Relaxed structures from a DFT study of these cases:
- a single Ag adatom on monolayer MoS2
- a 2-atom Ag cluster on monolayer MoS2
- a 3-atom Ag cluster on monolayer MoS2
- a 4-atom Ag cluster on monolayer MoS2
- a 5-atom Ag cluster on monolayer MoS2
- a 6-atom Ag cluster on monolayer MoS2

They can include metastable forms and reference structures, such as a clean host or a free molecule. Learned potentials proposed many of the starting structures, and made any amorphous part.

A clean slab (16 Mo and 32 S atoms), relaxed in r2SCAN+rVV10:
48
Lattice="12.6896 0 0 6.3448 10.9895 0 0 0 21.6" pbc="T T F"
S 1.586 0.916 2
S 4.759 0.916 2
S 7.931 0.916 2
S 11.103 0.916 2
S 3.172 3.663 2
S 6.345 3.663 2
S 9.517 3.663 2
S 12.69 3.663 2
S 4.759 6.411 2
S 7.931 6.411 2
S 11.103 6.411 2
S 14.276 6.411 2
S 6.345 9.158 2
S 9.517 9.158 2
S 12.69 9.158 2
S 15.862 9.158 2
Mo 0 0 3.555
Mo 3.172 0 3.555
Mo 6.345 0 3.555
Mo 9.517 0 3.555
Mo 1.586 2.747 3.555
Mo 4.759 2.747 3.555
Mo 7.931 2.747 3.555
Mo 11.103 2.747 3.555
Mo 3.172 5.495 3.555
Mo 6.345 5.495 3.555
Mo 9.517 5.495 3.555
Mo 12.69 5.495 3.555
Mo 4.759 8.242 3.555
Mo 7.931 8.242 3.555
Mo 11.103 8.242 3.555
Mo 14.276 8.242 3.555
S 1.586 0.916 5.111
S 4.759 0.916 5.111
S 7.931 0.916 5.111
S 11.103 0.916 5.111
S 3.172 3.663 5.111
S 6.345 3.663 5.111
S 9.517 3.663 5.111
S 12.69 3.663 5.111
S 4.759 6.411 5.111
S 7.931 6.411 5.111
S 11.103 6.411 5.111
S 14.276 6.411 5.111
S 6.345 9.158 5.111
S 9.517 9.158 5.111
S 12.69 9.158 5.111
S 15.862 9.158 5.111

A slab (1 Ag, 16 Mo and 32 S atoms, net moment 1 μB), relaxed in r2SCAN+rVV10:
49
Lattice="12.6896 0 0 6.3448 10.9895 0 0 0 21.6" pbc="T T F"
S 1.591 0.918 2.003
S 4.755 0.918 2.004
S 7.931 0.916 1.995
S 11.104 0.916 1.995
S 3.173 3.659 2.004
S 6.343 3.662 2.003
S 9.517 3.663 2.003
S 12.692 3.662 2.003
S 4.759 6.411 1.995
S 7.931 6.411 2.003
S 11.104 6.411 2.002
S 14.276 6.411 1.995
S 6.345 9.158 1.995
S 9.517 9.161 2.003
S 12.69 9.158 1.995
S 15.862 9.158 1.994
Mo 9.517 -0.001 3.549
Mo 15.86 5.499 3.546
Mo 4.758 8.243 3.55
Mo 14.276 8.242 3.549
Mo 12.693 10.986 3.546
Mo 19.03 10.987 3.546
Mo 3.172 0.002 3.564
Mo 1.588 2.746 3.563
Mo 4.756 2.746 3.564
Mo 7.929 2.744 3.555
Mo 11.104 2.743 3.555
Mo 6.341 5.495 3.555
Mo 9.517 5.495 3.557
Mo 12.692 5.496 3.555
Mo 7.928 8.245 3.555
Mo 11.106 8.244 3.555
S 1.591 0.919 5.127
S 4.755 0.918 5.127
S 7.934 0.911 5.107
S 11.101 0.912 5.108
S 3.172 3.659 5.126
S 6.349 3.666 5.116
S 9.517 3.661 5.109
S 12.686 3.666 5.116
S 4.756 6.415 5.107
S 7.929 6.412 5.109
S 11.107 6.412 5.11
S 14.276 6.416 5.109
S 6.34 9.158 5.108
S 9.517 9.153 5.116
S 12.695 9.155 5.109
S 15.862 9.158 5.103
Ag 3.176 1.836 7.141

A slab (1 Ag, 16 Mo and 32 S atoms, net moment 1 μB), relaxed in r2SCAN+rVV10:
49
Lattice="12.6896 0 0 6.3448 10.9895 0 0 0 21.6" pbc="T T F"
S 1.585 0.915 1.99
S 4.761 0.917 1.992
S 7.931 0.921 2.004
S 11.102 0.916 1.993
S 3.174 3.664 1.992
S 6.35 3.666 2.003
S 9.512 3.666 2.003
S 12.688 3.665 1.991
S 4.764 6.408 2.004
S 7.93 6.404 2.003
S 11.099 6.408 2.004
S 14.276 6.41 2.001
S 6.345 9.156 1.993
S 9.518 9.156 1.991
S 12.689 9.158 2.002
S 15.863 9.158 2.003
Mo 0 0 3.547
Mo 3.173 0 3.545
Mo 1.586 2.748 3.545
Mo 4.754 2.745 3.545
Mo 11.108 2.745 3.544
Mo 7.931 8.247 3.545
Mo 6.343 0.003 3.556
Mo 9.52 0.003 3.556
Mo 7.931 2.751 3.568
Mo 3.174 5.491 3.556
Mo 6.348 5.493 3.568
Mo 9.515 5.493 3.567
Mo 12.688 5.492 3.556
Mo 4.762 8.243 3.557
Mo 11.1 8.243 3.556
Mo 14.276 8.242 3.558
S 1.587 0.916 5.099
S 4.751 0.914 5.108
S 7.93 0.91 5.118
S 11.11 0.916 5.108
S 3.167 3.658 5.108
S 6.346 3.664 5.131
S 9.516 3.664 5.131
S 12.695 3.658 5.108
S 4.754 6.413 5.118
S 7.931 6.409 5.131
S 11.108 6.413 5.117
S 14.276 6.407 5.111
S 6.348 9.164 5.108
S 9.515 9.165 5.108
S 12.687 9.16 5.11
S 15.864 9.159 5.111
Ag 7.933 4.577 7.12

A clean slab (16 Mo and 32 S atoms), relaxed in PBEsol:
48
Lattice="12.5632 0 0 6.2816 10.8801 0 0 0 21.3849" pbc="T T F"
S 1.57 0.907 1.962
S 4.711 0.907 1.962
S 7.852 0.907 1.962
S 10.993 0.907 1.962
S 3.141 3.627 1.962
S 6.282 3.627 1.962
S 9.422 3.627 1.962
S 12.563 3.627 1.962
S 4.711 6.347 1.962
S 7.852 6.347 1.962
S 10.993 6.347 1.962
S 14.134 6.347 1.962
S 6.282 9.067 1.962
S 9.422 9.067 1.962
S 12.563 9.067 1.962
S 15.704 9.067 1.962
Mo 0 0 3.52
Mo 3.141 0 3.52
Mo 6.282 0 3.52
Mo 9.422 0 3.52
Mo 1.57 2.72 3.52
Mo 4.711 2.72 3.52
Mo 7.852 2.72 3.52
Mo 10.993 2.72 3.52
Mo 3.141 5.44 3.52
Mo 6.282 5.44 3.52
Mo 9.422 5.44 3.52
Mo 12.563 5.44 3.52
Mo 4.711 8.16 3.52
Mo 7.852 8.16 3.52
Mo 10.993 8.16 3.52
Mo 14.134 8.16 3.52
S 1.57 0.907 5.078
S 4.711 0.907 5.078
S 7.852 0.907 5.078
S 10.993 0.907 5.078
S 3.141 3.627 5.078
S 6.282 3.627 5.078
S 9.422 3.627 5.078
S 12.563 3.627 5.078
S 4.711 6.347 5.078
S 7.852 6.347 5.078
S 10.993 6.347 5.078
S 14.134 6.347 5.078
S 6.282 9.067 5.078
S 9.422 9.067 5.078
S 12.563 9.067 5.078
S 15.704 9.067 5.078

A slab (1 Ag, 16 Mo and 32 S atoms, net moment 1 μB), relaxed in PBEsol:
49
Lattice="12.5632 0 0 6.2816 10.8801 0 0 0 21.3849" pbc="T T F"
S 1.569 0.906 1.952
S 4.713 0.908 1.954
S 7.852 0.912 1.966
S 10.992 0.907 1.955
S 3.143 3.628 1.954
S 6.287 3.63 1.965
S 9.417 3.629 1.965
S 12.562 3.628 1.953
S 4.716 6.344 1.966
S 7.851 6.341 1.965
S 10.988 6.344 1.965
S 14.134 6.346 1.963
S 6.281 9.065 1.955
S 9.423 9.064 1.953
S 12.563 9.067 1.963
S 15.704 9.067 1.964
Mo 0 0 3.511
Mo 3.141 0 3.509
Mo 6.279 0.003 3.52
Mo 9.425 0.003 3.521
Mo 1.57 2.72 3.509
Mo 4.707 2.717 3.51
Mo 7.852 2.723 3.532
Mo 10.997 2.718 3.509
Mo 3.142 5.436 3.52
Mo 6.285 5.438 3.532
Mo 9.42 5.438 3.531
Mo 12.562 5.437 3.52
Mo 4.715 8.161 3.521
Mo 7.852 8.165 3.509
Mo 10.989 8.161 3.52
Mo 14.134 8.16 3.523
S 1.571 0.907 5.067
S 4.704 0.905 5.075
S 7.851 0.901 5.085
S 10.999 0.907 5.076
S 3.136 3.621 5.075
S 6.283 3.627 5.099
S 9.421 3.628 5.098
S 12.568 3.621 5.075
S 4.706 6.349 5.085
S 7.852 6.345 5.098
S 10.997 6.349 5.085
S 14.134 6.343 5.078
S 6.285 9.072 5.076
S 9.42 9.074 5.075
S 12.56 9.069 5.078
S 15.706 9.068 5.078
Ag 7.854 4.532 7.068

A clean slab (16 Mo and 32 S atoms), relaxed in rev-vdW-DF2:
48
Lattice="12.6803 0 0 6.3402 10.9815 0 0 0 21.5842" pbc="T T F"
S 1.585 0.915 1.985
S 4.755 0.915 1.985
S 7.925 0.915 1.985
S 11.095 0.915 1.985
S 3.17 3.66 1.985
S 6.34 3.66 1.985
S 9.51 3.66 1.985
S 12.68 3.66 1.985
S 4.755 6.406 1.985
S 7.925 6.406 1.985
S 11.095 6.406 1.985
S 14.265 6.406 1.985
S 6.34 9.151 1.985
S 9.51 9.151 1.985
S 12.68 9.151 1.985
S 15.85 9.151 1.985
Mo 0 0 3.553
Mo 3.17 0 3.553
Mo 6.34 0 3.553
Mo 9.51 0 3.553
Mo 1.585 2.745 3.553
Mo 4.755 2.745 3.553
Mo 7.925 2.745 3.553
Mo 11.095 2.745 3.553
Mo 3.17 5.491 3.553
Mo 6.34 5.491 3.553
Mo 9.51 5.491 3.553
Mo 12.68 5.491 3.553
Mo 4.755 8.236 3.553
Mo 7.925 8.236 3.553
Mo 11.095 8.236 3.553
Mo 14.265 8.236 3.553
S 1.585 0.915 5.12
S 4.755 0.915 5.12
S 7.925 0.915 5.12
S 11.095 0.915 5.12
S 3.17 3.66 5.12
S 6.34 3.66 5.12
S 9.51 3.66 5.12
S 12.68 3.66 5.12
S 4.755 6.406 5.12
S 7.925 6.406 5.12
S 11.095 6.406 5.12
S 14.265 6.406 5.12
S 6.34 9.151 5.12
S 9.51 9.151 5.12
S 12.68 9.151 5.12
S 15.85 9.151 5.12

A slab (1 Ag, 16 Mo and 32 S atoms, net moment 1 μB), relaxed in rev-vdW-DF2:
49
Lattice="12.6803 0 0 6.3402 10.9815 0 0 0 21.5842" pbc="T T F"
S 1.584 0.914 1.98
S 4.755 0.916 1.98
S 7.925 0.918 1.988
S 11.097 0.914 1.981
S 3.171 3.66 1.98
S 6.342 3.662 1.988
S 9.508 3.662 1.987
S 12.681 3.661 1.981
S 4.758 6.405 1.988
S 7.925 6.403 1.987
S 11.094 6.405 1.989
S 14.265 6.406 1.987
S 6.34 9.153 1.981
S 9.511 9.151 1.981
S 12.68 9.151 1.987
S 15.851 9.151 1.987
Mo 0 0 3.549
Mo 3.17 0 3.547
Mo 1.585 2.745 3.547
Mo 4.751 2.743 3.545
Mo 11.1 2.742 3.544
Mo 7.925 8.242 3.544
Mo 6.338 0.002 3.553
Mo 9.512 0.002 3.553
Mo 7.925 2.748 3.56
Mo 3.171 5.488 3.553
Mo 6.343 5.489 3.56
Mo 9.508 5.489 3.56
Mo 12.679 5.488 3.554
Mo 4.758 8.237 3.553
Mo 11.092 8.237 3.554
Mo 14.265 8.236 3.554
S 1.586 0.916 5.114
S 4.751 0.913 5.119
S 7.925 0.911 5.124
S 11.099 0.914 5.119
S 3.166 3.658 5.119
S 6.346 3.664 5.131
S 9.505 3.664 5.131
S 12.683 3.657 5.119
S 4.752 6.408 5.124
S 7.925 6.4 5.131
S 11.098 6.408 5.125
S 14.266 6.404 5.119
S 6.341 9.155 5.119
S 9.508 9.156 5.118
S 12.68 9.153 5.119
S 15.852 9.152 5.119
Ag 7.927 4.575 7.189

A slab (2 Ag, 16 Mo and 32 S atoms), relaxed in r2SCAN+rVV10:
50
Lattice="12.6896 0 0 6.3448 10.9895 0 0 0 21.6" pbc="T T F"
S 1.589 0.915 2
S 4.757 0.918 2.001
S 7.929 0.916 1.994
S 11.104 0.915 1.998
S 3.17 3.663 1.996
S 6.342 3.665 1.994
S 9.517 3.668 1.997
S 12.69 3.665 1.999
S 4.758 6.409 1.996
S 7.929 6.411 1.996
S 11.105 6.421 2.009
S 14.277 6.41 2.004
S 6.349 9.154 2
S 9.527 9.153 2.012
S 12.683 9.153 1.998
S 15.861 9.155 1.996
Mo 6.344 0 3.548
Mo 7.928 2.748 3.549
Mo 9.511 5.498 3.549
Mo 3.174 0.003 3.558
Mo 1.587 2.748 3.554
Mo 11.102 2.748 3.552
Mo 4.757 2.753 3.551
Mo 3.175 5.492 3.553
Mo 6.341 5.493 3.55
Mo 12.69 5.493 3.557
Mo 4.757 8.239 3.552
Mo 7.931 8.235 3.554
Mo 11.111 8.244 3.579
Mo 14.274 8.243 3.552
Mo 6.345 10.988 3.554
Mo 15.859 10.988 3.551
S 1.581 0.919 5.112
S 4.759 0.921 5.116
S 7.933 0.919 5.107
S 11.101 0.915 5.105
S 3.173 3.663 5.113
S 6.344 3.665 5.107
S 9.515 3.662 5.105
S 12.689 3.656 5.112
S 4.76 6.407 5.109
S 7.923 6.404 5.114
S 11.113 6.399 5.126
S 14.276 6.408 5.12
S 6.343 9.157 5.108
S 9.516 9.171 5.13
S 12.705 9.169 5.112
S 15.865 9.159 5.11
Ag 12.166 7.258 7.479
Ag 10.721 9.406 7.499

A slab (2 Ag, 16 Mo and 32 S atoms), relaxed in r2SCAN+rVV10:
50
Lattice="12.6896 0 0 6.3448 10.9895 0 0 0 21.6" pbc="T T F"
S 1.584 0.908 1.991
S 4.759 0.911 2.003
S 7.936 0.912 2.01
S 11.11 0.912 2.021
S 3.175 3.663 1.983
S 6.351 3.66 1.999
S 9.523 3.661 2.009
S 12.679 3.667 1.993
S 4.761 6.408 1.983
S 7.935 6.412 2.002
S 11.1 6.414 2
S 14.271 6.414 1.989
S 6.35 9.163 1.991
S 9.515 9.16 2.013
S 12.685 9.159 2.001
S 15.854 9.166 1.993
Mo 14.272 2.753 3.53
Mo 6.344 5.496 3.55
Mo 12.689 5.498 3.55
Mo 15.861 5.495 3.539
Mo 14.273 8.241 3.55
Mo 17.442 8.242 3.53
Mo 3.169 0.006 3.563
Mo 4.758 2.748 3.55
Mo 7.933 2.746 3.562
Mo 11.111 2.751 3.565
Mo 9.52 5.497 3.561
Mo 7.924 8.242 3.561
Mo 11.107 8.24 3.557
Mo 6.357 10.983 3.568
Mo 12.689 10.986 3.561
Mo 15.863 10.981 3.566
S 1.595 0.936 5.107
S 4.761 0.923 5.116
S 7.929 0.915 5.118
S 11.111 0.913 5.145
S 3.168 3.668 5.097
S 6.34 3.666 5.107
S 9.518 3.665 5.118
S 12.7 3.672 5.111
S 4.753 6.412 5.097
S 7.926 6.405 5.116
S 11.109 6.41 5.115
S 14.279 6.409 5.101
S 6.333 9.14 5.106
S 15.86 9.144 5.111
S 9.508 9.163 5.136
S 12.693 9.152 5.115
Ag 12.337 0.235 7.4
Ag 8.21 9.873 7.381

A slab (2 Ag, 16 Mo and 32 S atoms), relaxed in r2SCAN+rVV10:
50
Lattice="12.6896 0 0 6.3448 10.9895 0 0 0 21.6" pbc="T T F"
S 1.588 0.913 1.983
S 4.763 0.918 2.002
S 7.929 0.92 2.001
S 11.098 0.918 1.99
S 3.178 3.668 1.991
S 6.343 3.664 2.012
S 9.512 3.664 2
S 12.681 3.67 1.993
S 4.757 6.404 1.99
S 7.931 6.406 2.001
S 11.108 6.407 2.009
S 14.281 6.407 2.02
S 6.348 9.157 1.983
S 9.524 9.155 1.999
S 12.695 9.157 2.01
S 15.852 9.161 1.993
Mo 12.689 0.001 3.539
Mo 14.269 2.747 3.53
Mo 7.93 8.242 3.55
Mo 17.446 8.248 3.531
Mo 3.172 0.001 3.55
Mo 6.348 0.002 3.561
Mo 9.517 0.003 3.55
Mo 4.752 2.748 3.562
Mo 7.935 2.745 3.557
Mo 11.1 2.746 3.55
Mo 3.185 5.488 3.566
Mo 6.341 5.501 3.561
Mo 9.517 5.491 3.56
Mo 12.689 5.487 3.566
Mo 11.106 8.241 3.562
Mo 14.283 8.246 3.566
S 1.58 0.917 5.098
S 4.753 0.911 5.116
S 7.938 0.916 5.115
S 11.107 0.914 5.101
S 3.16 3.648 5.107
S 12.688 3.65 5.112
S 6.336 3.669 5.136
S 9.521 3.659 5.115
S 4.766 6.428 5.107
S 7.933 6.418 5.116
S 11.101 6.409 5.118
S 14.282 6.406 5.142
S 6.341 9.162 5.098
S 9.512 9.161 5.107
S 12.69 9.161 5.118
S 15.873 9.165 5.112
Ag 5.034 4.425 7.374
Ag 15.472 5.715 7.415

A slab (2 Ag, 16 Mo and 32 S atoms), relaxed in r2SCAN+rVV10:
50
Lattice="12.6896 0 0 6.3448 10.9895 0 0 0 21.6" pbc="T T F"
S 1.59 0.916 1.996
S 4.758 0.915 2.004
S 7.93 0.915 2.001
S 11.101 0.916 1.994
S 3.172 3.663 1.998
S 6.345 3.663 2.001
S 9.517 3.661 1.994
S 12.69 3.664 1.997
S 4.759 6.411 2.007
S 7.931 6.413 1.996
S 11.106 6.413 1.996
S 14.275 6.41 1.998
S 6.347 9.156 1.996
S 9.514 9.156 2.006
S 12.689 9.158 2.004
S 15.862 9.159 2.001
Mo 0.001 0.002 3.545
Mo 9.52 5.494 3.545
Mo 3.17 0 3.559
Mo 6.345 0 3.558
Mo 9.518 0.001 3.556
Mo 1.586 2.747 3.553
Mo 4.758 2.749 3.558
Mo 7.932 2.748 3.555
Mo 11.103 2.747 3.55
Mo 6.353 5.493 3.556
Mo 12.689 5.495 3.553
Mo 15.854 5.49 3.554
Mo 7.927 8.24 3.563
Mo 11.102 8.24 3.558
Mo 14.277 8.241 3.557
Mo 17.451 8.25 3.556
S 1.582 0.917 5.11
S 4.758 0.916 5.113
S 7.933 0.917 5.112
S 11.106 0.918 5.108
S 3.168 3.66 5.112
S 6.348 3.662 5.115
S 9.52 3.665 5.108
S 12.688 3.662 5.107
S 4.761 6.412 5.108
S 7.938 6.406 5.113
S 11.102 6.407 5.111
S 14.271 6.409 5.113
S 6.344 9.166 5.113
S 9.516 9.157 5.121
S 12.69 9.157 5.113
S 15.862 9.161 5.115
Ag 5.795 7.008 7.315
Ag 7.554 8.042 8.836

A slab (2 Ag, 16 Mo and 32 S atoms), relaxed in r2SCAN+rVV10:
50
Lattice="12.6896 0 0 6.3448 10.9895 0 0 0 21.6" pbc="T T F"
S 1.586 0.916 1.998
S 4.758 0.915 1.999
S 7.932 0.915 2
S 11.103 0.914 1.996
S 3.171 3.663 1.999
S 6.345 3.663 2.005
S 9.518 3.666 1.996
S 12.692 3.665 1.997
S 4.758 6.412 2
S 7.934 6.41 1.997
S 11.101 6.409 2.005
S 14.275 6.411 2.003
S 6.343 9.158 1.996
S 9.52 9.158 1.997
S 12.689 9.158 2.003
S 15.861 9.158 2.001
Mo 11.105 2.747 3.547
Mo 7.932 8.244 3.548
Mo 0 0 3.552
Mo 6.344 0.002 3.557
Mo 9.518 0 3.556
Mo 1.585 2.747 3.554
Mo 4.75 2.743 3.553
Mo 7.939 2.746 3.555
Mo 3.174 5.493 3.557
Mo 6.347 5.503 3.555
Mo 9.514 5.493 3.561
Mo 12.688 5.493 3.558
Mo 4.759 8.243 3.556
Mo 11.102 8.242 3.558
Mo 14.276 8.242 3.558
Mo 9.516 10.988 3.554
S 1.585 0.915 5.108
S 4.755 0.913 5.113
S 7.933 0.915 5.115
S 11.106 0.917 5.109
S 3.168 3.662 5.112
S 6.348 3.666 5.104
S 9.522 3.66 5.114
S 12.688 3.661 5.111
S 4.759 6.413 5.115
S 7.931 6.416 5.114
S 11.102 6.41 5.118
S 14.276 6.409 5.113
S 6.347 9.159 5.109
S 9.515 9.158 5.111
S 12.689 9.159 5.113
S 15.863 9.159 5.112
Ag 7.346 4.228 7.323
Ag 8.901 5.101 9.136

A slab (2 Ag, 16 Mo and 32 S atoms), relaxed in PBEsol:
50
Lattice="12.5632 0 0 6.2816 10.8801 0 0 0 21.3849" pbc="T T F"
S 1.573 0.905 1.941
S 10.986 0.911 1.948
S 6.284 9.065 1.941
S 4.718 0.91 1.962
S 7.847 0.911 1.962
S 3.148 3.634 1.957
S 6.277 3.63 1.976
S 9.416 3.628 1.962
S 12.555 3.637 1.956
S 4.708 6.337 1.957
S 7.852 6.339 1.963
S 10.999 6.342 1.973
S 14.142 6.342 1.986
S 9.431 9.062 1.958
S 12.57 9.063 1.972
S 15.691 9.07 1.956
Mo 3.14 0.001 3.51
Mo 6.284 0.001 3.525
Mo 9.421 0.005 3.513
Mo 12.562 0.001 3.498
Mo 4.704 2.719 3.528
Mo 7.853 2.719 3.524
Mo 10.989 2.719 3.513
Mo 14.127 2.719 3.494
Mo 3.154 5.432 3.537
Mo 6.279 5.447 3.528
Mo 9.423 5.437 3.526
Mo 12.565 5.433 3.534
Mo 7.851 8.16 3.51
Mo 10.995 8.159 3.526
Mo 14.141 8.162 3.534
Mo 17.272 8.166 3.495
S 1.563 0.906 5.06
S 4.704 0.898 5.081
S 7.859 0.906 5.082
S 10.998 0.904 5.065
S 3.128 3.608 5.079
S 6.269 3.634 5.108
S 9.426 3.621 5.082
S 12.56 3.61 5.077
S 10.99 6.346 5.085
S 14.143 6.342 5.118
S 4.721 6.367 5.079
S 7.856 6.357 5.081
S 6.279 9.073 5.06
S 9.416 9.07 5.071
S 12.562 9.07 5.086
S 15.717 9.079 5.077
Ag 4.969 4.385 7.263
Ag 15.289 5.678 7.321

A slab (2 Ag, 16 Mo and 32 S atoms), relaxed in rev-vdW-DF2:
50
Lattice="12.6803 0 0 6.3402 10.9815 0 0 0 21.5842" pbc="T T F"
S 1.587 0.911 1.969
S 4.76 0.917 1.987
S 7.923 0.919 1.987
S 11.091 0.917 1.976
S 3.175 3.666 1.977
S 6.338 3.661 1.995
S 9.505 3.661 1.986
S 12.671 3.668 1.978
S 4.753 6.399 1.976
S 7.926 6.401 1.987
S 11.1 6.402 1.995
S 14.272 6.402 2.005
S 9.517 9.148 1.985
S 12.686 9.149 1.995
S 6.344 9.152 1.969
S 15.84 9.155 1.979
Mo -0.001 0 3.539
Mo 3.17 0.001 3.548
Mo 9.51 0.003 3.548
Mo 11.092 2.744 3.548
Mo 14.259 2.744 3.528
Mo 7.924 8.236 3.548
Mo 17.433 8.242 3.528
Mo 6.343 0.002 3.558
Mo 4.749 2.745 3.557
Mo 7.927 2.744 3.555
Mo 3.181 5.485 3.565
Mo 6.337 5.496 3.557
Mo 9.51 5.487 3.558
Mo 12.681 5.483 3.563
Mo 11.098 8.235 3.56
Mo 14.272 8.239 3.563
S 1.58 0.917 5.108
S 4.75 0.911 5.125
S 7.931 0.915 5.125
S 11.098 0.914 5.112
S 3.158 3.643 5.113
S 12.679 3.647 5.12
S 6.329 3.667 5.143
S 9.513 3.656 5.125
S 4.765 6.424 5.113
S 7.926 6.412 5.125
S 11.094 6.404 5.128
S 6.336 9.154 5.108
S 9.506 9.154 5.117
S 12.681 9.153 5.128
S 15.862 9.159 5.12
S 14.273 6.401 5.152
Ag 5.006 4.432 7.434
Ag 15.411 5.744 7.504

A slab (2 Ag, 16 Mo and 32 S atoms), relaxed in PBEsol:
50
Lattice="12.5632 0 0 6.2816 10.8801 0 0 0 21.3849" pbc="T T F"
S 1.57 0.907 1.96
S 4.711 0.907 1.963
S 7.851 0.906 1.961
S 10.994 0.906 1.958
S 3.139 3.63 1.962
S 6.282 3.625 1.96
S 9.422 3.628 1.958
S 12.564 3.627 1.959
S 4.709 6.346 1.966
S 10.992 6.347 1.96
S 14.136 6.345 1.962
S 7.854 6.351 1.961
S 6.286 9.066 1.961
S 9.418 9.064 1.966
S 12.563 9.066 1.963
S 15.703 9.068 1.96
Mo 0 0.001 3.516
Mo 3.139 0 3.521
Mo 6.282 0 3.521
Mo 9.423 0.001 3.518
Mo 1.57 2.72 3.518
Mo 4.711 2.722 3.52
Mo 7.853 2.72 3.518
Mo 10.993 2.72 3.516
Mo 6.288 5.438 3.517
Mo 9.423 5.439 3.516
Mo 12.562 5.44 3.518
Mo 15.699 5.437 3.524
Mo 7.849 8.158 3.53
Mo 10.992 8.158 3.521
Mo 14.135 8.159 3.521
Mo 17.276 8.167 3.517
S 1.569 0.907 5.078
S 4.711 0.907 5.078
S 7.854 0.907 5.077
S 10.993 0.909 5.076
S 3.138 3.621 5.081
S 6.284 3.626 5.08
S 9.424 3.625 5.077
S 12.561 3.626 5.076
S 7.85 6.344 5.087
S 10.993 6.345 5.078
S 14.126 6.346 5.081
S 4.722 6.353 5.072
S 6.278 9.066 5.087
S 9.424 9.068 5.084
S 12.563 9.066 5.079
S 15.705 9.07 5.08
Ag 5.76 6.953 7.216
Ag 6.809 7.558 9.446

A slab (2 Ag, 16 Mo and 32 S atoms), relaxed in rev-vdW-DF2:
50
Lattice="12.6803 0 0 6.3402 10.9815 0 0 0 21.5842" pbc="T T F"
S 1.587 0.917 1.982
S 4.756 0.915 1.988
S 7.923 0.915 1.986
S 11.094 0.916 1.98
S 3.169 3.66 1.985
S 6.341 3.66 1.985
S 9.51 3.659 1.98
S 12.681 3.66 1.983
S 4.755 6.406 1.992
S 7.925 6.411 1.983
S 11.097 6.408 1.982
S 14.266 6.406 1.985
S 6.344 9.148 1.983
S 9.505 9.148 1.99
S 12.681 9.151 1.988
S 15.85 9.151 1.985
Mo 0 0.002 3.544
Mo 11.095 2.745 3.549
Mo 9.512 5.49 3.544
Mo 12.68 5.491 3.55
Mo 3.168 0 3.554
Mo 6.34 0 3.556
Mo 9.511 0.001 3.551
Mo 1.585 2.745 3.552
Mo 4.755 2.747 3.554
Mo 7.926 2.746 3.552
Mo 6.348 5.489 3.553
Mo 15.843 5.487 3.553
Mo 7.922 8.234 3.563
Mo 11.094 8.234 3.554
Mo 14.267 8.235 3.555
Mo 17.438 8.243 3.553
S 1.582 0.914 5.12
S 4.753 0.915 5.122
S 7.928 0.916 5.121
S 11.097 0.916 5.118
S 3.167 3.657 5.123
S 6.343 3.659 5.124
S 9.512 3.662 5.118
S 12.678 3.66 5.118
S 4.761 6.409 5.116
S 7.93 6.4 5.124
S 11.094 6.403 5.119
S 14.26 6.404 5.123
S 6.337 9.158 5.124
S 9.512 9.152 5.128
S 12.68 9.15 5.123
S 15.851 9.155 5.124
Ag 5.739 6.975 7.381
Ag 7.279 7.867 9.24

A slab (3 Ag, 16 Mo and 32 S atoms, net moment 1 μB), relaxed in r2SCAN+rVV10:
51
Lattice="12.6896 0 0 6.3448 10.9895 0 0 0 21.6" pbc="T T F"
S 1.596 0.921 2.006
S 4.748 0.926 1.983
S 7.929 0.923 2.001
S 11.104 0.921 2.001
S 3.178 3.662 2.009
S 6.343 3.658 2.006
S 9.514 3.661 2.004
S 12.694 3.667 2.01
S 4.758 6.406 1.995
S 7.93 6.399 1.992
S 11.11 6.416 2.005
S 14.27 6.399 1.991
S 6.34 9.163 1.984
S 9.524 9.163 2.005
S 12.692 9.158 2.003
S 15.868 9.162 1.986
Mo 6.317 0.018 3.542
Mo 4.76 8.241 3.544
Mo 7.913 8.233 3.533
Mo 14.296 8.226 3.537
Mo 3.189 0.015 3.561
Mo 4.758 2.739 3.563
Mo 7.929 2.75 3.564
Mo 1.59 2.751 3.565
Mo 11.103 2.751 3.559
Mo 6.341 5.493 3.555
Mo 9.52 5.495 3.554
Mo 12.69 5.499 3.567
Mo 15.857 5.501 3.553
Mo 11.107 8.233 3.568
Mo 6.346 10.987 3.551
Mo 15.863 10.984 3.552
S 1.587 0.915 5.116
S 4.76 0.913 5.149
S 7.922 0.908 5.106
S 11.105 0.914 5.106
S 3.174 3.673 5.12
S 6.344 3.669 5.117
S 9.52 3.667 5.116
S 12.689 3.662 5.119
S 4.757 6.415 5.106
S 7.93 6.414 5.108
S 11.101 6.41 5.13
S 14.276 6.419 5.124
S 9.483 9.141 5.096
S 12.726 9.147 5.097
S 6.341 9.155 5.101
S 15.87 9.154 5.102
Ag 11.079 10.836 7.484
Ag 9.818 8.469 7.63
Ag 12.437 8.477 7.625

A slab (3 Ag, 16 Mo and 32 S atoms, net moment 1 μB), relaxed in r2SCAN+rVV10:
51
Lattice="12.6896 0 0 6.3448 10.9895 0 0 0 21.6" pbc="T T F"
S 1.58 0.919 1.977
S 4.756 0.923 2
S 7.932 0.92 2.001
S 11.109 0.924 2.001
S 3.171 3.664 2.006
S 6.34 3.66 2.003
S 9.525 3.666 2.009
S 12.694 3.669 2.009
S 4.755 6.405 1.999
S 7.936 6.401 1.998
S 11.099 6.404 1.995
S 14.274 6.409 2.002
S 6.341 9.165 1.994
S 9.528 9.165 1.995
S 12.694 9.158 1.993
S 15.861 9.158 1.992
Mo 0.014 0.014 3.55
Mo 3.148 0.016 3.545
Mo 7.934 8.236 3.539
Mo 11.117 8.231 3.547
Mo 17.437 8.238 3.547
Mo 1.586 2.736 3.555
Mo 4.754 2.749 3.563
Mo 11.11 2.749 3.566
Mo 7.93 2.751 3.558
Mo 6.342 5.492 3.556
Mo 9.52 5.497 3.566
Mo 12.682 5.502 3.56
Mo 15.858 5.495 3.56
Mo 14.277 8.243 3.551
Mo 12.689 10.985 3.551
Mo 15.864 10.986 3.552
S 1.585 0.893 5.146
S 4.752 0.909 5.106
S 7.932 0.914 5.106
S 11.109 0.91 5.112
S 3.167 3.664 5.116
S 6.344 3.662 5.116
S 9.519 3.659 5.118
S 12.698 3.669 5.118
S 4.758 6.412 5.111
S 7.928 6.413 5.115
S 11.102 6.416 5.125
S 14.274 6.417 5.111
S 6.34 9.155 5.102
S 9.528 9.157 5.102
S 12.695 9.158 5.106
S 15.86 9.158 5.108
Ag 7.994 7.685 7.294
Ag 7.896 10.453 7.278
Ag 7.958 9.064 9.516
